Relaxed structures: P63/mcm Ti5Si3(0001) on Pmn21 Cu3PSe4(010)

2 cells of Ti5Si3(0001) on 2 of Cu3PSe4(010), with [11-20] along [100]; the film is strained by +2.7% and −1.4% in the plane and −0.2% along its normal. The learned potential PET-MAD placed the film on the substrate, for up to three pairs of terminations. DFT then relaxed up to 6 Å on each side of the interface, with the rest of the substrate held and the rest of the film rigid, and the same atoms of each slab alone.

The interface (48 Cu, 16 P, 64 Se, 30 Si and 50 Ti atoms), relaxed in r2SCAN+rVV10:
208
Lattice="0 7.6379 0 -12.713 0 0 0 0 50.4" pbc="T T F"
Se -7.018 2.011 6.524
Se -0.661 2.011 6.524
Se -7.027 5.642 6.532
Se -0.671 5.642 6.532
Se -10.398 3.816 7.424
Se -4.042 3.816 7.424
Cu -9.119 1.846 7.453
Cu -2.763 1.846 7.453
Cu -9.131 5.785 7.453
Cu -2.774 5.785 7.453
P -12.667 3.826 7.66
P -6.31 3.826 7.66
Cu -6.596 0.007 7.817
Cu -0.239 0.007 7.817
Se -10.415 -0.001 8.018
Se -4.058 -0.001 8.018
Cu -9.511 3.82 9.677
Cu -3.155 3.82 9.677
Se -7.106 3.821 9.797
Se -0.749 3.821 9.797
P -9.52 0.001 10.076
Se -7.252 -0.001 10.111
P -3.164 0.001 10.076
Se -0.895 -0.001 10.111
Cu -12.626 1.963 11.006
Cu -6.269 1.963 11.006
Cu -12.626 5.675 11.01
Cu -6.27 5.675 11.01
Se -10.257 1.857 11.098
Se -3.9 1.857 11.098
Se -10.257 5.781 11.098
Se -3.9 5.781 11.098
Se -7.079 1.962 13.257
Se -0.722 1.962 13.257
Se -7.079 5.676 13.257
Se -0.722 5.676 13.257
Cu -9.443 1.874 13.356
Cu -3.087 1.874 13.356
Cu -9.443 5.764 13.356
Cu -3.087 5.764 13.356
P -12.692 3.819 14.347
Se -10.425 3.819 14.302
P -6.335 3.819 14.347
Se -4.069 3.819 14.302
Cu -12.712 0 14.481
Se -10.313 0 14.539
Cu -6.355 0 14.481
Se -3.957 0 14.539
Cu -9.533 3.819 16.513
Se -7.135 3.819 16.455
Cu -3.177 3.819 16.513
Se -0.778 3.819 16.455
P -9.513 0 16.647
P -3.157 0 16.647
Se -7.247 0 16.692
Se -0.891 0 16.692
Cu -12.622 1.945 17.638
Cu -6.265 1.945 17.638
Cu -12.622 5.693 17.638
Cu -6.265 5.693 17.638
Se -10.257 1.857 17.737
Se -3.9 1.857 17.737
Se -10.257 5.781 17.737
Se -3.9 5.781 17.737
Se -7.079 1.962 19.896
Se -0.722 1.962 19.896
Se -7.079 5.676 19.896
Se -0.722 5.676 19.896
Cu -9.443 1.874 19.995
Cu -3.087 1.874 19.995
Cu -9.443 5.764 19.995
Cu -3.087 5.764 19.995
Se -10.425 3.819 20.941
Se -4.069 3.819 20.941
P -12.692 3.819 20.986
P -6.335 3.819 20.986
Cu -12.712 0 21.12
Cu -6.355 0 21.12
Se -10.313 0 21.178
Se -3.957 0 21.178
Se -7.135 3.819 23.094
Se -0.778 3.819 23.094
Cu -9.533 3.819 23.152
Cu -3.177 3.819 23.152
P -9.513 0 23.286
Se -7.247 0 23.331
P -3.157 0 23.286
Se -0.891 0 23.331
Cu -12.622 1.945 24.277
Cu -6.265 1.945 24.277
Cu -12.622 5.693 24.277
Cu -6.265 5.693 24.277
Se -10.257 1.857 24.377
Se -3.9 1.857 24.377
Se -10.257 5.781 24.377
Se -3.9 5.781 24.377
Cu -9.241 1.947 26.54
Se -0.817 1.948 26.486
Se -7.05 5.597 26.486
Se -0.804 5.589 26.485
Se -6.919 1.93 26.595
Cu -3.202 1.881 26.668
Cu -9.454 5.803 26.714
Cu -3.168 5.792 26.69
Se -10.596 3.757 27.306
Se -10.403 0.168 27.585
Cu -0.049 7.583 27.563
Se -4.047 3.843 27.696
P -0.169 3.762 27.736
Cu -6.233 7.525 27.7
P -6.297 3.823 27.807
Se -3.848 0.033 28.039
P -9.725 6.432 29.176
Cu -10.226 4.308 29.59
Se -7.553 6.647 29.674
Se -0.642 0.044 29.919
Se -8.465 2.769 29.987
P -2.901 0.405 30.133
Se -11.953 4.115 31.231
Se -2.835 4.45 31.161
Se -5.572 0.732 31.258
Cu -8.243 4.763 31.254
Se -9.994 0.35 31.428
Cu -3.598 2.085 31.535
Cu -0.614 6.131 31.815
Cu -12.258 0.792 31.886
Cu -7.119 2.393 31.885
Se -5.759 4.964 31.874
Ti -9.823 2.869 32.149
Ti -3.575 6.777 32.202
Ti -1.236 2.943 32.304
Ti -7.676 7.031 32.284
Si -9.412 5.306 33.478
Ti -4.011 3.994 33.709
Ti -5.582 1.167 33.769
Si -3.021 1.525 33.755
Ti -11.924 4.833 33.768
Si -1.73 5.353 33.775
Ti -10.403 0.086 33.859
Si -8.116 1.588 33.885
Si -11.956 2.152 33.864
Ti -7.169 4.064 33.912
Ti -0.809 0.1 34.002
Si -5.621 6.198 33.983
Ti -3.432 6.886 34.937
Ti -9.842 3.103 34.963
Ti -1.359 3.078 34.963
Ti -7.832 6.858 34.96
Si -5.617 0.059 36.225
Si -9.464 0.77 36.292
Ti -11.975 1.219 36.338
Ti -7.177 2.143 36.322
Ti -4.035 2.133 36.259
Si -11.958 3.898 36.282
Si -3.099 4.575 36.256
Ti -5.615 5.019 36.297
Ti -10.414 5.959 36.291
Ti -0.797 5.969 36.311
Si -1.773 0.766 36.354
Si -8.127 4.574 36.352
Ti -9.848 3.056 37.571
Ti -1.395 3.076 37.555
Ti -7.747 6.889 37.563
Ti -3.495 6.869 37.552
Ti -10.405 0.174 38.835
Ti -0.815 0.153 38.836
Ti -5.622 1.1 38.836
Si -8.115 1.546 38.836
Si -3.117 1.544 38.835
Si -11.977 2.219 38.837
Ti -7.172 3.972 38.836
Ti -4.048 3.993 38.835
Ti -11.979 4.919 38.836
Si -9.473 5.363 38.835
Si -1.759 5.365 38.836
Si -5.62 6.038 38.837
Ti -9.841 3.063 40.112
Ti -1.395 3.06 40.113
Ti -7.752 6.879 40.113
Ti -3.484 6.882 40.112
Ti -7.165 2.161 41.337
Ti -4.072 2.162 41.334
Ti -10.429 5.981 41.334
Ti -0.809 5.98 41.337
Si -5.619 0.083 41.369
Si -9.454 0.77 41.385
Si -1.781 0.769 41.386
Ti -11.973 1.217 41.352
Si -11.975 3.902 41.369
Si -8.138 4.588 41.386
Si -3.097 4.589 41.385
Ti -5.617 5.036 41.352
Ti -9.872 3.062 42.8
Ti -1.363 3.061 42.801
Ti -7.719 6.88 42.801
Ti -3.515 6.881 42.8
Ti -10.448 0.142 43.736
Ti -0.785 0.137 43.736
Ti -7.141 3.956 43.736
Ti -4.091 3.961 43.736
Ti -5.617 1.133 43.775
Si -8.104 1.562 43.819
Si -3.131 1.563 43.815
Ti -11.973 4.952 43.775
Si -9.487 5.382 43.815
Si -1.747 5.381 43.819
Si -11.974 2.165 43.915
Si -5.618 5.984 43.915

The strained slab of P63/mcm Ti5Si3(0001) alone (30 Si and 50 Ti atoms), relaxed in r2SCAN+rVV10:
80
Lattice="0 7.6379 0 -12.713 0 0 0 0 25.6" pbc="T T F"
Ti -9.858 3.051 7.073
Ti -1.398 3.052 7.073
Ti -7.754 6.871 7.073
Ti -3.501 6.87 7.073
Si -8.127 1.52 8.217
Si -3.128 1.52 8.215
Si -11.984 2.158 8.196
Si -9.485 5.339 8.215
Si -1.771 5.339 8.217
Si -5.628 5.977 8.196
Ti -10.387 0.151 8.512
Ti -0.868 0.151 8.513
Ti -5.628 0.969 8.47
Ti -7.225 3.97 8.513
Ti -4.031 3.97 8.512
Ti -11.984 4.787 8.47
Ti -9.851 3.036 9.556
Ti -1.404 3.035 9.556
Ti -7.76 6.854 9.556
Ti -3.495 6.855 9.556
Ti -11.984 1.222 10.849
Ti -5.627 5.041 10.849
Si -5.628 0.071 10.916
Si -9.484 0.735 10.909
Si -1.77 0.734 10.912
Ti -7.192 2.113 10.853
Ti -4.064 2.114 10.854
Si -11.984 3.89 10.916
Si -8.127 4.553 10.912
Si -3.128 4.554 10.909
Ti -10.42 5.933 10.854
Ti -0.835 5.932 10.853
Ti -9.851 3.035 12.141
Ti -1.406 3.036 12.141
Ti -7.762 6.855 12.141
Ti -3.494 6.854 12.141
Ti -0.826 0.131 13.426
Ti -10.415 0.152 13.425
Ti -5.633 1.078 13.425
Si -8.126 1.524 13.426
Si -3.127 1.522 13.425
Si -11.987 2.197 13.426
Ti -7.182 3.95 13.426
Ti -4.058 3.971 13.425
Ti -11.989 4.897 13.425
Si -9.484 5.341 13.425
Si -1.769 5.343 13.426
Si -5.63 6.016 13.426
Ti -9.851 3.041 14.702
Ti -1.406 3.038 14.703
Ti -7.762 6.857 14.703
Ti -3.495 6.86 14.702
Ti -11.983 1.195 15.942
Ti -7.176 2.139 15.927
Ti -4.083 2.14 15.924
Ti -5.627 5.014 15.942
Ti -10.439 5.959 15.924
Ti -0.819 5.958 15.927
Si -5.629 0.061 15.959
Si -9.464 0.748 15.975
Si -1.792 0.747 15.976
Si -11.986 3.88 15.959
Si -8.148 4.566 15.976
Si -3.108 4.567 15.975
Ti -9.882 3.04 17.39
Ti -1.373 3.039 17.391
Ti -7.729 6.858 17.391
Ti -3.526 6.859 17.39
Ti -10.458 0.12 18.326
Ti -0.795 0.115 18.326
Ti -7.152 3.934 18.326
Ti -4.102 3.939 18.326
Ti -5.627 1.111 18.365
Si -8.114 1.54 18.409
Si -3.141 1.541 18.405
Ti -11.984 4.93 18.365
Si -9.498 5.36 18.405
Si -1.758 5.359 18.409
Si -11.985 2.143 18.505
Si -5.628 5.962 18.505

The interface (48 Cu, 16 P, 64 Se, 30 Si and 50 Ti atoms), relaxed in r2SCAN+rVV10:
208
Lattice="0 7.6379 0 -12.713 0 0 0 0 51.2" pbc="T T F"
Se -7.018 2.011 6.623
Se -0.661 2.011 6.623
Se -7.027 5.642 6.631
Se -0.671 5.642 6.631
Se -10.398 3.816 7.523
Se -4.042 3.816 7.523
Cu -9.119 1.846 7.552
Cu -2.763 1.846 7.552
Cu -9.131 5.785 7.552
Cu -2.774 5.785 7.552
P -12.667 3.826 7.759
P -6.31 3.826 7.759
Cu -6.596 0.007 7.916
Cu -0.239 0.007 7.916
Se -10.415 -0.001 8.117
Se -4.058 -0.001 8.117
Cu -9.511 3.82 9.776
Cu -3.155 3.82 9.776
Se -7.106 3.821 9.896
Se -0.749 3.821 9.896
P -9.52 0.001 10.175
Se -7.252 -0.001 10.21
P -3.164 0.001 10.175
Se -0.895 -0.001 10.21
Cu -12.626 1.963 11.105
Cu -6.269 1.963 11.105
Cu -12.626 5.675 11.109
Cu -6.27 5.675 11.109
Se -10.257 1.857 11.197
Se -3.9 1.857 11.197
Se -10.257 5.781 11.197
Se -3.9 5.781 11.197
Se -7.079 1.962 13.356
Se -0.722 1.962 13.356
Se -7.079 5.676 13.356
Se -0.722 5.676 13.356
Cu -9.443 1.874 13.455
Cu -3.087 1.874 13.455
Cu -9.443 5.764 13.455
Cu -3.087 5.764 13.455
P -12.692 3.819 14.446
Se -10.425 3.819 14.401
P -6.335 3.819 14.446
Se -4.069 3.819 14.401
Cu -12.712 0 14.58
Se -10.313 0 14.638
Cu -6.355 0 14.58
Se -3.957 0 14.638
Cu -9.533 3.819 16.612
Se -7.135 3.819 16.554
Cu -3.177 3.819 16.612
Se -0.778 3.819 16.554
P -9.513 0 16.746
P -3.157 0 16.746
Se -7.247 0 16.791
Se -0.891 0 16.791
Cu -12.622 1.945 17.737
Cu -6.265 1.945 17.737
Cu -12.622 5.693 17.737
Cu -6.265 5.693 17.737
Se -10.257 1.857 17.836
Se -3.9 1.857 17.836
Se -10.257 5.781 17.836
Se -3.9 5.781 17.836
Se -7.079 1.962 19.995
Se -0.722 1.962 19.995
Se -7.079 5.676 19.995
Se -0.722 5.676 19.995
Cu -9.443 1.874 20.094
Cu -3.087 1.874 20.094
Cu -9.443 5.764 20.094
Cu -3.087 5.764 20.094
Se -10.425 3.819 21.04
Se -4.069 3.819 21.04
P -12.692 3.819 21.085
P -6.335 3.819 21.085
Cu -12.712 0 21.219
Cu -6.355 0 21.219
Se -10.313 0 21.277
Se -3.957 0 21.277
Se -7.135 3.819 23.193
Se -0.778 3.819 23.193
Cu -9.533 3.819 23.251
Cu -3.177 3.819 23.251
P -9.513 0 23.385
Se -7.247 0 23.43
P -3.157 0 23.385
Se -0.891 0 23.43
Cu -12.622 1.945 24.376
Cu -6.265 1.945 24.376
Cu -12.622 5.693 24.376
Cu -6.265 5.693 24.376
Se -10.257 1.857 24.475
Se -3.9 1.857 24.475
Se -10.257 5.781 24.475
Se -3.9 5.781 24.475
Se -0.826 2.039 26.557
Se -7.093 5.661 26.571
Se -0.759 5.757 26.581
Cu -9.411 1.998 26.742
Cu -9.44 5.441 26.742
Se -7.045 2.005 26.768
Cu -3.159 6.023 26.752
Cu -3.178 1.553 26.894
Se -4.068 3.821 27.247
Se -10.291 7.547 27.535
Cu -12.674 0.103 27.684
P -0.082 3.886 27.679
P -6.253 3.945 27.817
Cu -6.338 7.593 27.826
Se -10.523 3.739 27.978
Se -4.006 7.497 28.34
Cu -3.161 3.039 29.262
P -9.632 0.336 29.595
Se -1.178 4.229 29.666
Se -0.923 0.617 29.858
Cu -6.668 4.715 29.864
Se -7.484 7.066 30.008
Cu -10.418 3.868 30.448
P -2.737 7.08 30.521
Se -8.184 3.181 30.831
Se -10.841 6.285 30.776
Se -4.665 2.258 30.862
Se -11.282 1.862 31.64
Se -4.982 5.45 31.556
Cu -0.615 6.512 31.626
Ti -2.4 1.7 31.657
Cu -0.096 4.071 31.744
Ti -8.659 5.479 31.827
Cu -6.757 0.991 31.875
Ti -3.019 6.436 32.992
Ti -9.276 2.627 33.141
Ti -4.572 3.507 33.174
Si -2.072 3.93 33.169
Ti -10.935 7.379 33.221
Si -8.45 0.164 33.343
Si -4.569 0.801 33.308
Si -10.875 4.631 33.32
Si -0.782 0.172 33.518
Ti -6.126 6.417 33.53
Si -7.07 3.986 33.574
Ti -12.464 2.519 33.686
Ti -0.34 5.416 34.321
Ti -6.675 1.64 34.449
Ti -2.487 1.722 34.461
Ti -8.804 5.542 34.488
Si -2.083 7.004 35.614
Si -8.414 3.215 35.706
Ti -3.038 4.582 35.713
Si -10.978 6.326 35.742
Ti -9.439 0.793 35.796
Si -4.603 2.527 35.788
Ti -10.944 3.646 35.822
Ti -4.597 7.455 35.83
Ti -12.537 0.742 35.885
Si -0.779 3.206 35.923
Ti -6.142 4.616 35.913
Si -7.133 7.044 35.868
Ti -0.405 5.527 37.04
Ti -2.503 1.636 37.072
Ti -6.748 1.696 37.076
Ti -8.866 5.495 37.07
Si -8.483 0.165 38.355
Si -0.769 0.167 38.356
Si -4.63 0.84 38.357
Ti -12.538 2.593 38.357
Ti -9.415 2.613 38.356
Ti -4.632 3.54 38.356
Si -7.126 3.985 38.356
Si -2.127 3.984 38.355
Si -10.987 4.659 38.357
Ti -6.182 6.412 38.357
Ti -3.058 6.432 38.356
Ti -10.989 7.359 38.356
Ti -6.762 1.68 39.627
Ti -2.495 1.683 39.629
Ti -8.851 5.502 39.629
Ti -0.406 5.499 39.627
Ti -12.544 0.768 40.888
Ti -9.423 0.756 40.905
Si -4.651 2.521 40.871
Si -8.466 3.181 40.88
Si -0.762 3.216 40.871
Ti -10.975 3.665 40.902
Ti -6.188 4.587 40.888
Ti -3.067 4.575 40.905
Si -11.007 6.34 40.871
Si -7.119 7.035 40.871
Si -2.11 7 40.88
Ti -4.619 7.484 40.902
Ti -2.501 1.686 42.162
Ti -8.857 5.505 42.162
Ti -6.744 1.678 42.318
Ti -0.388 5.497 42.318
Ti -12.517 2.568 43.233
Ti -9.444 2.607 43.249
Ti -6.16 6.387 43.233
Ti -3.087 6.426 43.249
Ti -4.605 3.558 43.273
Ti -10.961 7.377 43.273
Si -0.786 0.183 43.447
Si -7.142 4.003 43.447
Si -8.468 0.137 43.468
Si -4.603 0.84 43.523
Si -2.112 3.955 43.468
Si -10.96 4.659 43.523
Ti -2.472 1.695 44.63
Ti -8.829 5.514 44.63

The strained slab of P63/mcm Ti5Si3(0001) alone (30 Si and 50 Ti atoms), relaxed in r2SCAN+rVV10:
80
Lattice="0 7.6379 0 -12.713 0 0 0 0 25.6" pbc="T T F"
Ti -2.482 1.7 6.503
Ti -8.838 5.52 6.502
Si -8.498 0.177 7.631
Si -4.61 0.817 7.586
Si -2.142 3.997 7.63
Si -10.967 4.636 7.585
Si -0.745 0.2 7.659
Si -7.102 4.019 7.658
Ti -12.56 2.61 7.918
Ti -9.409 2.63 7.904
Ti -4.61 3.468 7.857
Ti -6.204 6.429 7.917
Ti -3.052 6.449 7.903
Ti -10.966 7.287 7.856
Ti -6.753 1.687 8.808
Ti -0.397 5.505 8.808
Ti -2.49 1.701 8.967
Ti -8.846 5.52 8.967
Ti -12.54 0.78 10.242
Ti -9.415 0.766 10.231
Ti -10.974 3.697 10.216
Ti -6.183 4.599 10.242
Ti -3.059 4.585 10.23
Ti -4.618 7.516 10.217
Si -4.644 2.533 10.275
Si -8.454 3.199 10.266
Si -0.766 3.229 10.289
Si -11 6.352 10.275
Si -7.122 7.048 10.289
Si -2.097 7.018 10.266
Ti -6.759 1.691 11.523
Ti -2.492 1.689 11.513
Ti -8.849 5.508 11.513
Ti -0.402 5.51 11.523
Si -8.48 0.175 12.8
Si -0.765 0.177 12.801
Si -4.627 0.85 12.801
Ti -12.535 2.603 12.801
Ti -9.411 2.623 12.8
Ti -4.629 3.55 12.8
Si -7.122 3.996 12.801
Si -2.123 3.994 12.8
Si -10.983 4.669 12.801
Ti -6.178 6.422 12.801
Ti -3.054 6.442 12.8
Ti -10.985 7.369 12.8
Ti -6.758 1.69 14.071
Ti -2.491 1.693 14.074
Ti -8.848 5.512 14.074
Ti -0.402 5.509 14.071
Ti -12.54 0.778 15.332
Ti -9.419 0.766 15.349
Si -4.647 2.531 15.316
Si -8.463 3.191 15.325
Si -0.759 3.226 15.316
Ti -10.972 3.675 15.346
Ti -6.184 4.597 15.332
Ti -3.063 4.585 15.349
Si -11.003 6.35 15.316
Si -7.115 7.045 15.316
Si -2.106 7.01 15.325
Ti -4.615 7.494 15.346
Ti -2.497 1.696 16.607
Ti -8.853 5.515 16.607
Ti -6.74 1.688 16.763
Ti -0.384 5.507 16.763
Ti -12.513 2.578 17.677
Ti -9.44 2.617 17.693
Ti -4.601 3.569 17.717
Ti -6.157 6.397 17.677
Ti -3.083 6.436 17.693
Ti -10.958 7.388 17.717
Si -8.465 0.147 17.913
Si -0.782 0.194 17.891
Si -7.139 4.013 17.891
Si -2.108 3.966 17.913
Si -4.6 0.85 17.967
Si -10.956 4.669 17.967
Ti -2.468 1.706 19.074
Ti -8.825 5.525 19.074

The interface (48 Cu, 16 P, 64 Se, 30 Si and 50 Ti atoms), relaxed in r2SCAN+rVV10:
208
Lattice="0 7.6379 0 -12.713 0 0 0 0 51.2" pbc="T T F"
Se -7.018 2.011 6.7
Se -0.661 2.011 6.7
Se -7.027 5.642 6.708
Se -0.671 5.642 6.708
Cu -9.119 1.846 7.629
Cu -2.763 1.846 7.629
Se -10.398 3.816 7.601
Se -4.042 3.816 7.601
Cu -9.131 5.785 7.63
Cu -2.774 5.785 7.63
P -12.667 3.826 7.836
P -6.31 3.826 7.836
Cu -6.596 0.007 7.993
Cu -0.239 0.007 7.993
Se -10.415 -0.001 8.194
Se -4.058 -0.001 8.194
Cu -9.511 3.82 9.853
Cu -3.155 3.82 9.853
Se -7.106 3.821 9.973
Se -0.749 3.821 9.973
P -9.52 0.001 10.252
Se -7.252 -0.001 10.287
P -3.164 0.001 10.252
Se -0.895 -0.001 10.287
Cu -12.626 1.963 11.182
Cu -6.269 1.963 11.182
Cu -12.626 5.675 11.186
Cu -6.27 5.675 11.186
Se -10.257 1.857 11.275
Se -3.9 1.857 11.275
Se -10.257 5.781 11.275
Se -3.9 5.781 11.275
Se -7.079 1.962 13.433
Se -0.722 1.962 13.433
Se -7.079 5.676 13.433
Se -0.722 5.676 13.433
Cu -9.443 1.874 13.533
Cu -3.087 1.874 13.533
Cu -9.443 5.764 13.533
Cu -3.087 5.764 13.533
P -12.692 3.819 14.523
Se -10.425 3.819 14.478
P -6.335 3.819 14.523
Se -4.069 3.819 14.478
Cu -12.712 0 14.657
Se -10.313 0 14.716
Cu -6.355 0 14.657
Se -3.957 0 14.716
Se -7.135 3.819 16.631
Se -0.778 3.819 16.631
Cu -9.533 3.819 16.69
Cu -3.177 3.819 16.69
P -9.513 0 16.823
P -3.157 0 16.823
Se -7.247 0 16.869
Se -0.891 0 16.869
Cu -12.622 1.945 17.814
Cu -6.265 1.945 17.814
Cu -12.622 5.693 17.814
Cu -6.265 5.693 17.814
Se -10.257 1.857 17.914
Se -3.9 1.857 17.914
Se -10.257 5.781 17.914
Se -3.9 5.781 17.914
Se -7.079 1.962 20.072
Se -0.722 1.962 20.072
Se -7.079 5.676 20.072
Se -0.722 5.676 20.072
Cu -9.443 1.874 20.172
Cu -3.087 1.874 20.172
Cu -9.443 5.764 20.172
Cu -3.087 5.764 20.172
Se -10.425 3.819 21.117
Se -4.069 3.819 21.117
P -12.692 3.819 21.162
P -6.335 3.819 21.162
Cu -12.712 0 21.296
Cu -6.355 0 21.296
Se -10.313 0 21.355
Se -3.957 0 21.355
Cu -9.533 3.819 23.329
Se -7.135 3.819 23.27
Cu -3.177 3.819 23.329
Se -0.778 3.819 23.27
P -9.513 0 23.463
Se -7.247 0 23.508
P -3.157 0 23.463
Se -0.891 0 23.508
Cu -12.622 1.945 24.453
Cu -6.265 1.945 24.453
Cu -12.622 5.693 24.453
Cu -6.265 5.693 24.453
Se -10.257 1.857 24.553
Se -3.9 1.857 24.553
Se -10.257 5.781 24.553
Se -3.9 5.781 24.553
Se -7.044 1.989 26.72
Se -7.042 5.578 26.7
Cu -2.986 5.559 26.726
Cu -3.067 1.867 26.81
Se -0.702 1.971 26.757
Cu -9.398 5.416 26.806
Se -0.658 5.703 26.761
Cu -9.425 2.081 26.864
Se -10.239 7.542 27.574
Se -4.025 3.779 27.838
Se -3.903 7.49 27.752
Cu -6.287 7.598 27.799
P -0.04 3.834 27.901
Cu -12.612 0.04 27.972
P -6.335 3.795 27.972
Se -10.506 3.823 28.172
P -9.394 0.692 29.466
P -3.298 0.526 29.768
Se -7.266 7.485 30.007
Se -1.037 3.99 30.107
Cu -3.421 4.305 30.085
Se -1.075 0.134 30.214
Se -8.042 3.786 30.626
Cu -10.27 4.56 30.95
Se -10.628 6.911 30.927
Se -4.17 6.362 31.25
Cu -7.009 1.765 31.42
Se -4.871 2.837 31.474
Cu -0.13 5.775 31.497
Se -10.883 2.314 31.562
Cu -1.347 2.102 31.748
Cu -7.75 5.864 31.783
Ti -2.133 7.324 32.937
Si -3.65 1.632 33.051
Ti -8.678 3.475 33.053
Ti -3.873 4.517 33.13
Ti -5.538 7.33 33.145
Ti -10.227 0.543 33.178
Si -1.401 4.891 33.216
Si -10.192 5.532 33.238
Ti -11.841 3.622 33.339
Si -7.771 1.058 33.424
Si -0.022 1.111 33.435
Si -6.407 4.943 33.419
Ti -5.898 2.594 34.133
Ti -1.782 2.668 34.327
Ti -12.345 6.413 34.263
Ti -8.16 6.431 34.386
Si -1.367 0.338 35.53
Si -6.432 0.356 35.602
Ti -3.905 0.806 35.591
Si -7.694 4.135 35.553
Si -3.901 3.502 35.65
Si -0.066 4.166 35.724
Ti -10.243 4.561 35.74
Ti -2.341 5.559 35.652
Si -10.262 7.263 35.703
Ti -11.801 1.738 35.763
Ti -8.72 1.724 35.757
Ti -5.449 5.582 35.758
Ti -6.023 2.634 36.892
Ti -1.782 2.616 36.936
Ti -12.409 6.463 36.938
Ti -8.102 6.443 36.956
Ti -10.261 0.67 38.222
Si -7.756 1.114 38.222
Si -0.041 1.115 38.223
Si -3.903 1.789 38.223
Ti -11.811 3.542 38.223
Ti -8.687 3.562 38.222
Ti -3.905 4.489 38.222
Si -6.398 4.934 38.223
Si -1.399 4.933 38.222
Si -10.259 5.608 38.223
Ti -5.454 7.361 38.223
Ti -2.33 7.381 38.222
Ti -6.034 2.629 39.498
Ti -1.768 2.631 39.497
Ti -12.39 6.448 39.498
Ti -8.124 6.45 39.497
Si -6.396 0.322 40.727
Si -1.402 0.323 40.727
Si -3.901 3.468 40.733
Si -7.758 4.142 40.727
Si -0.039 4.141 40.727
Si -10.257 7.287 40.733
Ti -3.898 0.785 40.767
Ti -11.819 1.702 40.772
Ti -8.695 1.702 40.77
Ti -10.254 4.604 40.767
Ti -5.462 5.521 40.772
Ti -2.338 5.521 40.77
Ti -6.035 2.628 42.071
Ti -1.765 2.631 42.07
Ti -12.391 6.447 42.071
Ti -8.121 6.45 42.07
Ti -11.815 3.544 43.129
Ti -8.696 3.546 43.129
Ti -5.458 7.363 43.129
Ti -2.34 7.365 43.129
Ti -10.254 0.669 43.161
Ti -3.898 4.488 43.161
Si -7.741 1.107 43.378
Si -0.056 1.107 43.379
Si -3.9 1.793 43.392
Si -6.413 4.926 43.379
Si -1.384 4.926 43.378
Si -10.257 5.612 43.392
Ti -6.033 2.643 44.549
Ti -1.77 2.643 44.55
Ti -12.39 6.462 44.549
Ti -8.127 6.462 44.55

The strained slab of P63/mcm Ti5Si3(0001) alone (30 Si and 50 Ti atoms), relaxed in r2SCAN+rVV10:
80
Lattice="0 7.6379 0 -12.713 0 0 0 0 25.6" pbc="T T F"
Si -3.938 1.666 7.035
Si -10.294 5.484 7.035
Si -7.834 1.103 7.113
Si -0.042 1.102 7.113
Si -6.398 4.921 7.113
Si -1.478 4.922 7.113
Ti -10.294 0.552 7.215
Ti -3.938 4.371 7.215
Ti -11.884 3.512 7.274
Ti -8.704 3.512 7.274
Ti -5.528 7.331 7.274
Ti -2.348 7.33 7.274
Ti -6.046 2.591 8.185
Ti -1.829 2.592 8.185
Ti -12.403 6.41 8.185
Ti -8.185 6.411 8.185
Si -6.47 0.295 9.627
Si -1.405 0.296 9.625
Ti -3.937 0.746 9.636
Ti -11.848 1.68 9.646
Ti -8.741 1.681 9.646
Si -3.938 3.415 9.629
Si -7.761 4.115 9.625
Si -0.113 4.114 9.627
Ti -10.294 4.565 9.635
Ti -5.491 5.499 9.646
Ti -2.385 5.5 9.646
Si -10.294 7.234 9.629
Ti -6.07 2.577 10.893
Ti -1.807 2.577 10.893
Ti -12.426 6.396 10.893
Ti -8.164 6.396 10.893
Ti -10.299 0.622 12.177
Si -7.794 1.066 12.177
Si -0.079 1.068 12.178
Si -3.941 1.741 12.178
Ti -11.849 3.494 12.178
Ti -8.725 3.514 12.177
Ti -3.943 4.441 12.177
Si -6.436 4.887 12.178
Si -1.437 4.885 12.177
Si -10.297 5.56 12.178
Ti -5.492 7.313 12.178
Ti -2.368 7.333 12.177
Ti -6.072 2.581 13.453
Ti -1.806 2.583 13.452
Ti -12.428 6.4 13.453
Ti -8.162 6.402 13.452
Si -6.434 0.275 14.682
Si -1.44 0.276 14.682
Ti -3.936 0.738 14.723
Ti -11.857 1.654 14.727
Ti -8.733 1.655 14.725
Si -3.939 3.42 14.688
Si -7.796 4.094 14.682
Si -0.077 4.093 14.682
Ti -10.292 4.556 14.723
Ti -5.5 5.473 14.727
Ti -2.376 5.474 14.725
Si -10.295 7.239 14.688
Ti -6.073 2.58 16.026
Ti -1.803 2.583 16.025
Ti -12.429 6.399 16.026
Ti -8.159 6.402 16.025
Ti -10.292 0.621 17.116
Ti -11.853 3.496 17.084
Ti -8.734 3.499 17.084
Ti -3.936 4.44 17.116
Ti -5.496 7.315 17.084
Ti -2.378 7.317 17.084
Si -7.779 1.059 17.333
Si -0.094 1.059 17.334
Si -3.938 1.745 17.347
Si -6.451 4.878 17.334
Si -1.422 4.878 17.333
Si -10.295 5.564 17.347
Ti -6.071 2.595 18.504
Ti -1.808 2.595 18.505
Ti -12.428 6.414 18.504
Ti -8.165 6.414 18.505
